Relaxed structures from a DFT study of these cases:
- an O vacancy near the interface of amorphous SiO2 on amorphous InGaZnO4 (model 2)
- an O vacancy with added F near the interface of amorphous SiO2 on amorphous InGaZnO4 (model 2)

They can include metastable forms and reference structures, such as a clean host or a free molecule. Learned potentials proposed many of the starting structures, and made any amorphous part.

A periodic cell (FGa20In20O149Si35Zn20, net moment 1 μB), relaxed in HSE06:
245
Lattice="11 0 0 0 11 0 0 0 26.7144" pbc="T T T"
In 8.343 5.674 0.049
O 6.951 1.391 0.129
In 10.999 9.041 0.086
O 3.536 9.059 0.132
Zn 9.011 1.146 0.211
O 7.228 3.881 0.524
Zn 10.712 3.507 0.621
O 6.72 6.853 0.734
Zn 5.88 0.084 0.935
O 6.825 9.426 0.91
O 9.749 10.557 0.989
Ga 2.55 10.531 1.108
Zn 2.682 7.571 1.229
O 9.788 7.87 1.365
O 9.499 2.396 1.749
Zn 2.337 2.579 1.735
O 3.987 6.266 1.711
O 4.236 0.025 1.798
O 1.47 9.18 1.81
O 0.983 4.076 2.03
O 9.055 5.33 2.056
O 1.639 0.862 2.153
Zn 10.725 6.544 2.345
In 8.515 9.246 2.281
Zn 10.561 0.758 2.432
In 7.907 3.433 2.6
In 5.75 6.661 2.596
O 1.513 6.839 2.937
O 3.514 3.356 2.977
In 2.871 5.278 3.205
O 6.61 2.036 3.398
O 7.479 7.65 3.451
Ga 4.568 10.28 3.481
O 8.931 10.839 3.54
O 6.769 5.082 3.647
Ga 1.642 8.594 3.636
O 3.539 8.777 3.727
In 0.091 3.636 3.838
Ga 8.506 5.99 3.808
O 6.365 10.212 3.773
Zn 4.812 2.422 4.024
O 0.167 1.658 4.225
Zn 1.918 0.832 4.26
Ga 7.367 0.688 4.438
O 9.161 4.065 4.384
O 4.458 6.28 4.416
O 10.09 6.701 4.41
O 3.866 0.643 4.506
O 0.927 10.019 4.609
Zn 10.089 0.126 5.143
O 1.552 4.665 5.087
Zn 6.893 8.697 5.116
Ga 5.745 5.165 5.334
Ga 3.724 7.737 5.45
O 1.793 7.79 5.542
O 4.568 3.682 5.591
O 8.635 1.377 5.656
O 5.036 9.03 5.97
Ga 2.775 3.642 6.134
In 0.246 6.349 6.13
O 6.649 6.75 6.132
O 8.323 9.588 6.091
O 6.18 0.979 6.253
O 2.35 1.838 6.27
In 9.037 3.28 6.419
O 7.048 4.245 6.41
In 4.325 0.08 6.515
Ga 1.108 9.5 6.452
O 0.003 10.991 6.911
O 3.974 6.696 7.017
O 9.551 5.334 7.092
Zn 7.876 0.419 7.288
Zn 6.167 2.709 7.281
Ga 7.748 5.82 7.311
O 2.706 9.909 7.255
Ga 0.887 1.512 7.398
O 10.879 3.042 7.425
O 10.89 8.347 7.439
Zn 5.557 7.762 7.497
Ga 9.074 8.861 7.558
O 2.807 4.131 7.897
O 8.047 2.306 8.14
O 1.073 6.111 8.174
Ga 2.973 5.974 8.343
O 8.238 7.428 8.339
O 4.408 0.645 8.588
Zn 0.091 4.476 8.736
O 8.395 10.142 8.77
Zn 3.324 2.513 8.867
O 5.41 3.078 9.021
O 1.639 1.449 9.08
O 7.183 5.309 9.053
O 5.436 8.781 9.052
Ga 0.674 7.838 9.22
In 3.546 9.732 9.163
O 2.582 7.777 9.522
Ga 8.571 2.74 9.826
O 4.185 5.79 9.77
Ga 8.739 6.211 9.79
Ga 5.657 4.679 9.892
O 0.518 9.591 10.041
Zn 9.855 10.586 10.009
O 9.908 1.522 10.189
O 9.444 4.42 10.168
O 10.353 7.088 10.236
In 7.075 9.016 10.247
In 5.244 1.359 10.431
Ga 0.65 1.97 10.509
O 0.96 3.82 10.705
O 3.674 2.683 10.852
O 3.498 10.612 11.044
O 7.324 2.198 11.12
Ga 3.682 7.082 11.104
O 7.926 7.202 11.149
O 6.115 10.651 11.295
O 8.744 9.773 11.511
Ga 2.631 3.937 11.586
O 5.948 4.804 11.72
In 1.58 10.125 11.748
Zn 10.551 4.686 11.921
O 5.292 7.83 11.866
O 0.864 1.087 12.089
O 2.878 5.703 12.129
In 9.678 7.992 12.254
O 2.714 8.288 12.252
In 7.673 0.454 12.387
Zn 6.791 3.407 12.725
In 6.762 6.457 12.682
In 4.414 9.635 12.696
O 10.751 6.326 12.853
Zn 1.496 7.004 13.155
O 2.26 3.49 13.318
O 0.297 9.073 13.295
O 6.188 1.771 13.482
O 10.196 3.435 13.574
O 7.953 4.77 13.636
O 2.43 10.478 13.791
O 8.944 0.63 13.893
In 0.833 2.092 13.894
O 8.082 7.668 13.874
In 3.467 4.927 14.195
O 5.516 10.426 14.209
F 5.437 6.802 14.463
Si 1.134 9.85 14.481
Si 9.087 4.073 14.596
Si 5.581 0.943 14.749
O 0.172 0.075 15.005
O 2.315 6.562 15.025
O 4.151 1.567 15.201
Si 9.538 10.948 15.187
O 8.229 2.988 15.445
Si 8.188 8.122 15.425
O 9.105 9.43 15.441
O 1.635 2.451 15.702
O 9.848 4.923 15.772
O 1.424 8.907 15.756
Si 5.346 7.495 15.946
O 4.032 8.387 15.867
O 6.567 1.073 16.045
Si 2.518 7.776 16.081
O 6.684 8.328 16.061
Si 3.14 2.373 16.154
O 3.812 3.934 16.255
O 9.169 0.77 16.515
Si 7.935 1.806 16.499
O 8.834 7.122 16.485
O 5.135 6.191 16.857
Si 9.405 5.758 17.091
Si 4.643 4.742 17.418
O 2.47 7.441 17.649
O 3.142 1.819 17.656
O 5.92 3.91 17.848
O 8.274 4.989 17.947
O 7.904 2.358 18.015
O 10.557 6.141 18.159
O 0.733 0.741 18.432
Si 7.381 3.785 18.528
O 3.67 4.89 18.665
Si 2.015 1.712 18.795
Si 2.533 7.887 19.205
O 1.436 3.149 19.253
O 9.867 9.732 19.272
O 2.944 9.429 19.424
Si 10.847 0.009 19.585
Si 10.838 6.505 19.72
O 1.102 7.497 19.812
O 2.885 1.038 19.987
O 3.626 7.056 20.039
O 7.321 3.826 20.131
Si 3.8 5.468 20.174
O 9.913 1.094 20.36
O 9.668 7.382 20.437
O 0.124 5.098 20.488
Si 2.549 10.559 20.527
Si 1.272 3.959 20.647
Si 9.287 8.949 20.615
O 0.953 10.476 20.653
O 5.254 5.265 20.768
O 2.654 4.725 21.023
O 7.699 9.021 20.976
Si 6.482 4.436 21.375
Si 9.4 0.556 21.807
O 0.996 2.84 21.779
O 9.819 9.942 21.843
O 7.783 0.507 21.92
O 3.209 10.4 21.96
O 7.373 5.449 22.222
Si 7.259 9.981 22.24
O 5.853 3.244 22.254
O 5.67 9.855 22.323
O 10.055 1.491 22.941
Si 4.408 10.58 23.003
Si 0.471 2.25 23.179
O 4.843 1.092 23.337
O 9.632 4.974 23.395
O 8.823 7.377 23.369
Si 8.268 5.853 23.5
Si 5.286 2.609 23.604
O 7.855 9.694 23.727
O 1.391 1.212 24.032
O 3.941 3.348 24.177
O 0.477 3.473 24.215
O 0.946 5.995 24.29
Si 8.883 8.627 24.397
O 3.921 9.899 24.369
Si 10.783 4.885 24.497
O 6.436 2.771 24.743
O 3.225 7.347 24.798
O 7.535 5.588 24.881
O 10.312 9.136 24.864
Si 2.066 6.376 25.393
Si 4.017 8.647 25.372
O 5.595 8.297 25.469
Si 1.208 1.275 25.657
Si 3.46 3.521 25.707
O 8.177 8.118 25.795
O 2.776 4.966 25.906
O 10.218 4.896 26.035
O 10.788 1.834 26.184
O 2.369 2.38 26.249
O 1.545 10.823 26.268
Si 6.346 2.85 26.363
O 1.32 7.149 26.595
Si 6.759 8.201 26.553
O 4.751 3.156 26.657

A periodic cell (FGa20In20O149Si35Zn20, charge -1), relaxed in HSE06:
245
Lattice="11 0 0 0 11 0 0 0 26.7144" pbc="T T T"
In 8.332 5.663 0.045
O 6.933 1.381 0.115
In 10.991 9.034 0.086
O 3.522 9.078 0.11
Zn 9.001 1.13 0.199
O 7.209 3.875 0.517
Zn 10.691 3.495 0.621
O 6.716 6.858 0.718
O 6.823 9.429 0.911
Zn 5.878 0.089 0.974
O 9.741 10.546 0.986
Ga 2.533 10.542 1.106
Zn 2.684 7.586 1.232
O 9.776 7.855 1.356
O 9.472 2.377 1.727
Zn 2.312 2.574 1.748
O 3.983 6.274 1.702
O 4.222 0.014 1.81
O 1.457 9.182 1.803
O 0.957 4.066 2.029
O 9.04 5.312 2.044
O 1.625 0.858 2.158
Zn 10.714 6.525 2.34
In 8.506 9.229 2.286
Zn 10.54 0.75 2.44
In 7.889 3.41 2.599
In 5.749 6.649 2.591
O 3.523 3.363 2.942
O 1.507 6.837 2.917
In 2.867 5.278 3.203
O 6.588 2.008 3.39
O 7.474 7.629 3.45
Ga 4.546 10.265 3.495
O 8.908 10.821 3.541
O 6.756 5.064 3.639
Ga 1.612 8.587 3.637
O 3.507 8.766 3.723
Ga 8.498 5.962 3.805
O 6.346 10.189 3.767
In 0.082 3.632 3.853
Zn 4.785 2.405 4.017
O 0.132 1.647 4.21
Zn 1.89 0.825 4.306
O 9.139 4.041 4.369
O 4.454 6.274 4.404
O 10.09 6.669 4.387
O 3.851 0.627 4.524
Ga 7.335 0.668 4.459
O 0.897 10.005 4.614
Zn 10.062 0.092 5.15
O 1.547 4.66 5.07
Zn 6.887 8.672 5.126
Ga 5.732 5.148 5.336
Ga 3.695 7.722 5.443
O 1.759 7.776 5.534
O 4.542 3.672 5.568
O 8.622 1.355 5.657
O 5.021 9.003 5.949
Ga 2.755 3.631 6.13
In 0.215 6.352 6.146
O 6.63 6.726 6.146
O 8.328 9.535 6.098
O 6.185 0.939 6.238
O 2.289 1.837 6.236
In 9.018 3.264 6.418
O 7.033 4.22 6.4
In 4.335 0.029 6.529
Ga 1.071 9.48 6.471
O 10.987 10.982 6.909
O 9.529 5.326 7.049
O 3.93 6.675 6.994
O 2.687 9.878 7.244
Zn 7.893 0.391 7.316
Zn 6.178 2.668 7.266
Ga 7.743 5.809 7.33
Ga 0.858 1.506 7.409
O 10.854 3.039 7.43
Zn 5.518 7.73 7.499
O 10.851 8.318 7.455
Ga 9.018 8.828 7.616
O 2.786 4.113 7.886
O 8.056 2.278 8.139
O 1.033 6.076 8.188
Ga 2.942 5.955 8.338
O 8.193 7.391 8.407
O 4.386 0.615 8.578
Zn 0.034 4.464 8.762
O 8.362 10.127 8.783
Zn 3.312 2.499 8.867
O 5.383 3.032 8.969
O 7.204 5.229 9.035
O 5.405 8.797 9.01
O 1.629 1.444 9.074
In 3.5 9.72 9.172
Ga 0.61 7.796 9.262
O 2.537 7.745 9.505
O 4.22 5.799 9.703
Ga 8.602 2.657 9.835
Ga 5.647 4.63 9.839
Ga 8.673 6.143 9.888
O 0.468 9.55 10.057
Zn 9.771 10.501 10.073
O 9.94 1.447 10.208
O 9.462 4.348 10.179
O 10.295 7.026 10.278
In 5.25 1.335 10.422
In 6.919 8.833 10.398
Ga 0.672 1.931 10.543
O 3.672 2.645 10.83
O 0.986 3.764 10.814
Ga 3.65 7.076 11.048
O 3.419 10.579 11.043
O 7.346 2.073 11.091
O 7.858 7.024 11.314
O 6.031 10.604 11.316
O 8.639 9.642 11.543
O 6.005 4.662 11.62
Ga 2.682 3.895 11.66
O 5.29 7.842 11.728
In 1.521 10.06 11.782
Zn 10.573 4.662 11.967
O 0.933 1.086 12.134
O 2.884 5.694 12.059
O 2.702 8.254 12.257
In 7.599 0.344 12.427
In 9.592 7.881 12.385
Zn 6.918 3.352 12.669
In 4.363 9.606 12.697
In 6.548 6.303 12.862
O 10.808 6.295 12.911
Zn 1.592 6.885 13.241
O 0.221 9.087 13.296
O 2.606 3.517 13.44
O 6.188 1.774 13.453
O 10.352 3.392 13.629
O 8.098 4.649 13.595
O 2.387 10.426 13.83
In 1.059 2.141 13.898
O 8.822 0.475 13.971
In 4.039 5.061 14.011
O 7.986 7.575 14.001
O 5.462 10.455 14.192
F 5.196 7.697 14.368
Si 1.067 9.822 14.506
Si 9.206 4.019 14.619
Si 5.555 0.974 14.72
O 0.134 0.061 15.043
O 2.572 6.674 15.014
O 4.139 1.612 15.177
Si 9.516 10.854 15.244
O 8.384 2.935 15.509
Si 8.142 8.085 15.533
O 9.195 9.296 15.512
O 1.659 2.497 15.767
O 9.913 4.96 15.769
O 1.328 8.856 15.771
O 6.54 1.109 16.011
Si 5.273 7.837 15.976
Si 3.197 2.503 16.128
Si 2.514 7.829 16.141
O 3.921 4.026 16.167
O 6.695 8.51 16.197
O 3.944 8.662 16.259
Si 7.93 1.756 16.508
O 9.095 0.645 16.583
O 5.136 6.347 16.61
O 8.645 7.005 16.605
Si 9.47 5.735 17.122
Si 4.747 4.906 17.272
O 3.229 1.966 17.649
O 6.101 4.181 17.682
O 2.333 7.39 17.685
O 7.79 2.295 18.025
O 8.568 4.82 18.092
O 10.631 6.267 18.126
O 0.79 0.791 18.389
Si 7.427 3.779 18.508
O 3.829 4.994 18.575
Si 2.073 1.775 18.742
O 1.446 3.187 19.221
Si 2.513 7.92 19.198
O 9.924 9.775 19.238
O 2.916 9.472 19.372
Si 10.886 0.073 19.536
Si 10.864 6.561 19.708
O 2.936 1.082 19.934
O 1.125 7.543 19.914
O 3.665 7.128 19.992
O 7.231 3.793 20.104
Si 3.858 5.54 20.097
O 9.924 1.143 20.303
O 9.671 7.428 20.409
O 0.131 5.134 20.456
Si 2.572 10.612 20.478
Si 1.299 4.012 20.601
Si 9.319 9.002 20.572
O 0.977 10.579 20.641
O 5.267 5.346 20.794
O 2.689 4.788 20.91
O 7.729 9.084 20.934
Si 6.461 4.447 21.361
Si 9.43 0.606 21.758
O 1.059 2.913 21.768
O 9.846 9.993 21.805
O 7.814 0.556 21.905
O 3.247 10.424 21.904
O 7.405 5.416 22.204
Si 7.294 10.025 22.212
O 5.808 3.274 22.251
O 5.706 9.893 22.309
O 10.094 1.546 22.881
Si 4.422 10.591 22.974
Si 0.511 2.291 23.148
O 4.833 1.104 23.336
O 9.649 4.984 23.393
O 8.81 7.381 23.353
Si 8.277 5.85 23.487
Si 5.264 2.624 23.6
O 7.891 9.72 23.696
O 1.401 1.231 24.012
O 3.918 3.354 24.179
O 0.501 3.49 24.212
O 0.949 6.01 24.293
O 3.915 9.887 24.322
Si 8.886 8.632 24.38
Si 10.793 4.893 24.5
O 6.419 2.782 24.735
O 3.232 7.346 24.796
O 7.542 5.589 24.869
O 10.32 9.118 24.854
Si 2.069 6.385 25.396
Si 4.012 8.66 25.355
O 5.592 8.319 25.463
Si 1.194 1.283 25.638
Si 3.442 3.522 25.711
O 8.167 8.14 25.775
O 2.772 4.973 25.914
O 10.218 4.895 26.034
O 10.766 1.832 26.155
O 2.346 2.389 26.247
O 1.535 10.835 26.256
Si 6.33 2.843 26.357
Si 6.757 8.212 26.545
O 1.323 7.159 26.594
O 4.735 3.146 26.653

A periodic cell (FGa20In20O149Si35Zn20, charge -1), relaxed in HSE06:
245
Lattice="11 0 0 0 11 0 0 0 26.7144" pbc="T T T"
In 8.331 5.661 0.04
O 6.931 1.379 0.111
In 10.989 9.031 0.08
O 3.519 9.075 0.105
Zn 8.999 1.128 0.195
O 7.207 3.873 0.513
Zn 10.69 3.492 0.616
O 6.714 6.855 0.713
O 6.821 9.425 0.906
Zn 5.877 0.086 0.969
O 9.739 10.543 0.982
Ga 2.531 10.539 1.101
Zn 2.681 7.584 1.228
O 9.774 7.853 1.351
O 9.471 2.375 1.723
Zn 2.31 2.571 1.743
O 3.981 6.271 1.698
O 4.22 0.012 1.806
O 1.455 9.18 1.798
O 0.956 4.064 2.025
O 9.039 5.31 2.04
O 1.623 0.856 2.154
Zn 10.713 6.524 2.335
In 8.505 9.227 2.281
Zn 10.538 0.748 2.436
In 7.887 3.408 2.594
In 5.747 6.647 2.586
O 3.522 3.361 2.938
O 1.506 6.835 2.913
In 2.865 5.275 3.199
O 6.587 2.006 3.385
O 7.472 7.627 3.445
Ga 4.544 10.263 3.491
O 8.906 10.819 3.536
O 6.754 5.062 3.634
Ga 1.61 8.585 3.632
O 3.506 8.764 3.719
In 0.08 3.63 3.848
Ga 8.496 5.96 3.8
O 6.345 10.187 3.763
Zn 4.784 2.403 4.013
O 0.131 1.645 4.204
Zn 1.888 0.823 4.302
O 9.137 4.04 4.365
O 4.452 6.272 4.399
O 10.088 6.667 4.381
O 3.85 0.625 4.52
Ga 7.334 0.666 4.455
O 0.895 10.004 4.61
Zn 10.061 0.091 5.145
O 1.544 4.659 5.065
Zn 6.886 8.671 5.122
Ga 5.73 5.146 5.331
Ga 3.693 7.72 5.438
O 1.757 7.774 5.529
O 4.54 3.67 5.563
O 8.621 1.354 5.653
O 5.019 9.001 5.944
Ga 2.752 3.63 6.126
In 0.212 6.351 6.142
O 6.628 6.725 6.141
O 8.326 9.533 6.093
O 6.183 0.937 6.234
O 2.287 1.836 6.231
In 9.016 3.262 6.414
O 7.03 4.219 6.395
In 4.334 0.027 6.525
Ga 1.069 9.479 6.467
O 10.986 10.981 6.904
O 9.526 5.325 7.043
O 3.929 6.673 6.989
O 2.685 9.876 7.24
Zn 7.892 0.39 7.312
Zn 6.175 2.667 7.261
Ga 7.74 5.808 7.325
Ga 0.856 1.505 7.404
O 10.853 3.038 7.425
O 10.849 8.317 7.45
Zn 5.515 7.729 7.494
Ga 9.016 8.826 7.611
O 2.784 4.112 7.882
O 8.053 2.277 8.134
O 1.03 6.074 8.183
Ga 2.94 5.954 8.334
O 8.191 7.39 8.402
O 4.384 0.613 8.574
Zn 0.033 4.462 8.76
O 8.36 10.126 8.777
Zn 3.311 2.498 8.863
O 5.38 3.031 8.964
O 7.202 5.228 9.03
O 5.403 8.795 9.005
O 1.627 1.444 9.069
In 3.497 9.719 9.168
Ga 0.607 7.794 9.258
O 2.534 7.743 9.5
O 4.218 5.798 9.699
Ga 8.599 2.655 9.831
Ga 5.645 4.629 9.835
Ga 8.67 6.141 9.884
O 0.465 9.548 10.051
Zn 9.769 10.499 10.068
O 9.939 1.445 10.202
O 9.46 4.347 10.174
O 10.292 7.024 10.273
In 5.248 1.334 10.419
In 6.916 8.832 10.394
Ga 0.67 1.929 10.539
O 3.67 2.645 10.826
O 0.983 3.763 10.809
Ga 3.647 7.075 11.044
O 3.416 10.578 11.039
O 7.343 2.07 11.086
O 7.855 7.021 11.31
O 6.028 10.602 11.312
O 8.636 9.64 11.538
O 6.004 4.66 11.615
Ga 2.679 3.893 11.655
O 5.287 7.841 11.723
In 1.518 10.059 11.778
Zn 10.57 4.66 11.963
O 0.931 1.086 12.13
O 2.882 5.692 12.055
O 2.698 8.252 12.251
In 7.596 0.341 12.424
In 9.588 7.88 12.382
Zn 6.916 3.35 12.665
In 4.359 9.604 12.694
In 6.544 6.301 12.858
O 10.805 6.293 12.906
Zn 1.589 6.885 13.236
O 0.219 9.086 13.292
O 6.184 1.772 13.448
O 2.602 3.517 13.436
O 10.349 3.392 13.624
O 8.094 4.648 13.591
O 2.386 10.423 13.826
In 1.054 2.14 13.895
O 8.821 0.476 13.965
In 4.035 5.06 14.006
O 7.982 7.574 13.998
O 5.459 10.454 14.188
F 5.193 7.695 14.365
Si 1.065 9.82 14.502
Si 9.203 4.018 14.614
Si 5.553 0.972 14.716
O 0.133 0.06 15.038
O 2.57 6.673 15.009
O 4.136 1.611 15.173
Si 9.514 10.853 15.239
O 8.382 2.934 15.505
Si 8.139 8.085 15.529
O 9.192 9.296 15.505
O 1.656 2.495 15.763
O 9.909 4.96 15.764
O 1.325 8.853 15.766
O 6.538 1.108 16.006
Si 5.27 7.836 15.972
Si 3.195 2.502 16.124
Si 2.511 7.827 16.137
O 3.916 4.026 16.162
O 6.692 8.51 16.193
O 3.94 8.661 16.255
Si 7.928 1.755 16.503
O 9.093 0.644 16.578
O 5.133 6.346 16.607
O 8.645 7.007 16.601
Si 9.467 5.734 17.118
Si 4.745 4.904 17.267
O 3.227 1.965 17.645
O 6.098 4.178 17.673
O 2.33 7.388 17.68
O 7.788 2.293 18.02
O 8.563 4.821 18.087
O 10.629 6.264 18.122
O 0.787 0.789 18.384
Si 7.424 3.777 18.502
O 3.829 4.99 18.572
Si 2.071 1.774 18.737
O 1.443 3.185 19.216
Si 2.51 7.917 19.194
O 9.922 9.773 19.233
O 2.912 9.47 19.369
Si 10.883 0.072 19.531
Si 10.861 6.558 19.704
O 2.933 1.08 19.929
O 1.123 7.539 19.911
O 3.664 7.126 19.986
O 7.225 3.793 20.097
Si 3.855 5.538 20.093
O 9.92 1.141 20.298
O 9.669 7.426 20.404
O 0.126 5.131 20.451
Si 2.569 10.611 20.474
Si 1.295 4.01 20.596
Si 9.316 8.999 20.567
O 0.974 10.579 20.636
O 5.262 5.344 20.795
O 2.684 4.787 20.905
O 7.726 9.081 20.929
Si 6.458 4.445 21.357
Si 9.427 0.603 21.753
O 1.057 2.91 21.764
O 9.843 9.99 21.8
O 7.811 0.553 21.901
O 3.244 10.424 21.9
O 5.807 3.27 22.247
O 7.404 5.413 22.2
Si 7.291 10.022 22.207
O 5.703 9.89 22.303
O 10.091 1.543 22.877
Si 4.42 10.589 22.969
Si 0.509 2.288 23.143
O 4.833 1.1 23.333
O 8.809 7.378 23.349
O 9.647 4.98 23.389
Si 8.275 5.846 23.482
Si 5.263 2.621 23.596
O 7.888 9.716 23.691
O 1.398 1.228 24.007
O 3.916 3.351 24.175
O 0.5 3.487 24.208
O 0.947 6.007 24.289
O 3.912 9.884 24.317
Si 8.884 8.628 24.375
Si 10.791 4.89 24.495
O 6.418 2.779 24.731
O 3.23 7.343 24.792
O 10.318 9.116 24.849
O 7.54 5.586 24.864
Si 2.067 6.382 25.392
Si 4.01 8.657 25.351
O 5.59 8.317 25.458
Si 1.192 1.28 25.634
Si 3.441 3.519 25.707
O 8.165 8.136 25.771
O 2.77 4.97 25.909
O 10.216 4.892 26.029
O 10.764 1.829 26.151
O 2.344 2.385 26.242
O 1.533 10.832 26.252
Si 6.329 2.84 26.352
Si 6.755 8.209 26.54
O 4.733 3.143 26.648
O 1.321 7.156 26.589
